Relaxed crystal structures

BaPdGe3 (I4mm), relaxed in r2SCAN:
{"group": "I4mm", "cell": {"a": 4.583, "c": 10.4}, "sites": [["Ba", "2a", 0, 0, 0], ["Pd", "2a", 0, 0, 0.3532], ["Ge", "2a", 0, 0, 0.6047], ["Ge", "4b", 0, 0.5, 0.2474]]}

CaNiSn3 (Cmmm), relaxed in r2SCAN:
{"group": "Cmmm", "cell": {"a": 4.465, "b": 23.973, "c": 4.479}, "sites": [["Ca", "4i", 0, 0.1684, 0], ["Ni", "4j", 0, 0.3895, 0.5], ["Sn", "4i", 0, 0.44, 0], ["Sn", "4j", 0, 0.0602, 0.5], ["Sn", "4j", 0, 0.2864, 0.5]]}

SrPdSn3 (I4mm), relaxed in r2SCAN:
{"group": "I4mm", "cell": {"a": 4.831, "c": 11.286}, "sites": [["Sr", "2a", 0, 0, 0], ["Pd", "2a", 0, 0, 0.3546], ["Sn", "2a", 0, 0, 0.5861], ["Sn", "4b", 0, 0.5, 0.2514]]}

BaPdSn3 (I4mm), relaxed in r2SCAN:
{"group": "I4mm", "cell": {"a": 4.936, "c": 11.226}, "sites": [["Ba", "2a", 0, 0, 0], ["Pd", "2a", 0, 0, 0.3501], ["Sn", "2a", 0, 0, 0.588], ["Sn", "4b", 0, 0.5, 0.2503]]}

MgNiSi3 (Cmmm), relaxed in r2SCAN:
{"group": "Cmmm", "cell": {"a": 3.771, "b": 21.086, "c": 3.84}, "sites": [["Mg", "4i", 0, 0.1637, 0], ["Ni", "4j", 0, 0.3871, 0.5], ["Si", "4i", 0, 0.4443, 0], ["Si", "4j", 0, 0.0556, 0.5], ["Si", "4j", 0, 0.282, 0.5]]}
